Relaxed crystal structures

RbTi2F9 (C2/c), relaxed in r2SCAN:
{"group": "C2/c", "cell": {"a": 11.688, "b": 14.457, "c": 5.282, "beta": 120.72}, "sites": [["Rb", "4e", 0, 0.3129, 0.75], ["Ti", "8f", 0.1855, 0.0975, 0.4325], ["F", "4e", 0, 0.0529, 0.25], ["F", "8f", 0.3621, 0.1162, 0.6311], ["F", "8f", 0.1448, 0.1936, 0.5836], ["F", "8f", 0.1494, 0.1557, 0.1027], ["F", "8f", 0.2132, 0.982, 0.2674]]}

RbBi2F7 (Cmcm), relaxed in r2SCAN:
{"group": "Cmcm", "cell": {"a": 4.249, "b": 7.439, "c": 22.574}, "sites": [["Rb", "4a", 0, 0, 0], ["Bi", "8f", 0, 0.3151, 0.1559], ["F", "4c", 0, 0.1884, 0.25], ["F", "8f", 0, 0.3317, 0.0605], ["F", "8f", 0, 0.0364, 0.1312], ["F", "8f", 0, 0.705, 0.1613]]}

RbLa2F7 (P63/mmc), relaxed in r2SCAN:
{"group": "P6_3/mmc", "cell": {"a": 4.231, "c": 24.011}, "sites": [["Rb", "2a", 0, 0, 0], ["La", "4f", "1/3", "2/3", 0.1525], ["F", "2c", "1/3", "2/3", 0.25], ["F", "4e", 0, 0, 0.1305], ["F", "4f", "1/3", "2/3", 0.0579], ["F", "4f", "1/3", "2/3", 0.6705]]}

RbSb2F7 (P21/m), relaxed in r2SCAN:
{"group": "P2_1/m", "cell": {"a": 4.535, "b": 20.476, "c": 4.536, "beta": 116.36}, "sites": [["Rb", "2a", 0, 0, 0], ["Sb", "4f", 0.2947, 0.1543, 0.6253], ["F", "2e", 0.0567, 0.25, 0.4189], ["F", "4f", 0.3554, 0.0567, 0.6722], ["F", "4f", 0.176, 0.1383, 0.1621], ["F", "4f", 0.8401, 0.1318, 0.5104]]}

RbBi2F7 (Pmmn), relaxed in r2SCAN:
{"group": "Pmmn", "origin": 1, "cell": {"a": 7.261, "b": 11.141, "c": 4.456}, "sites": [["Rb", "2b", 0, 0.5, 0.511], ["Bi", "4e", 0, 0.1911, 0.0081], ["F", "2a", 0, 0, 0.2305], ["F", "4e", 0, 0.2401, 0.4729], ["F", "8g", 0.316, 0.1417, 0.0035]]}

RbBi2F7 (Pmmn), relaxed in PBEsol:
{"group": "Pmmn", "origin": 1, "cell": {"a": 7.212, "b": 11.266, "c": 4.451}, "sites": [["Rb", "2b", 0, 0.5, 0.5397], ["Bi", "4e", 0, 0.1946, 0.0395], ["F", "2a", 0, 0, 0.2184], ["F", "4e", 0, 0.2373, 0.5282], ["F", "8g", 0.3115, 0.1405, -0.0413]]}

RbZr2F9 (Pnma), relaxed in r2SCAN:
{"group": "Pnma", "cell": {"a": 8.233, "b": 11.042, "c": 6.54}, "sites": [["Rb", "4c", 0.0292, 0.25, 0.1224], ["Zr", "8d", 0.1772, 0.0493, 0.6407], ["F", "4c", 0.1783, 0.25, 0.6493], ["F", "8d", 0.0088, 0.5973, 0.564], ["F", "8d", 0.068, 0.5717, 0.181], ["F", "8d", 0.2162, 0.0924, 0.9501], ["F", "8d", 0.2258, 0.603, 0.8359]]}

RbBiSbF7 (Pmn21), relaxed in r2SCAN:
{"group": "Pmn2_1", "cell": {"a": 7.035, "b": 4.573, "c": 10.938}, "sites": [["Rb", "2a", 0, 0.4814, 0.5], ["Sb", "2a", 0, -0.0322, 0.1845], ["Bi", "2a", 0, -0.0142, 0.8115], ["F", "2a", 0, 0.2005, 0.0077], ["F", "2a", 0, 0.3642, 0.2443], ["F", "2a", 0, 0.4263, 0.7597], ["F", "4b", 0.31, 0.0523, 0.142], ["F", "4b", 0.3185, 1.0782, 0.8503]]}

RbBiSbF7 (P21), relaxed in r2SCAN:
{"group": "P2_1", "cell": {"a": 4.448, "b": 11.529, "c": 7.103, "beta": 85.88}, "sites": [["Rb", "2a", 0.4681, 0.5, 0.6541], ["Sb", "2a", 0.8058, 0.1961, 0.7778], ["Bi", "2a", 0.9831, 0.8174, 0.7553], ["F", "2a", -0.0149, 0.0192, 0.7554], ["F", "2a", 0.2194, 0.2261, 0.8438], ["F", "2a", 0.4715, 0.8288, 0.6816], ["F", "2a", -0.2708, 0.1453, 0.0417], ["F", "2a", 0.0333, 0.1512, 0.3795], ["F", "2a", 0.2536, 0.8523, 0.0901], ["F", "2a", 0.0076, 0.8622, 0.4655]]}
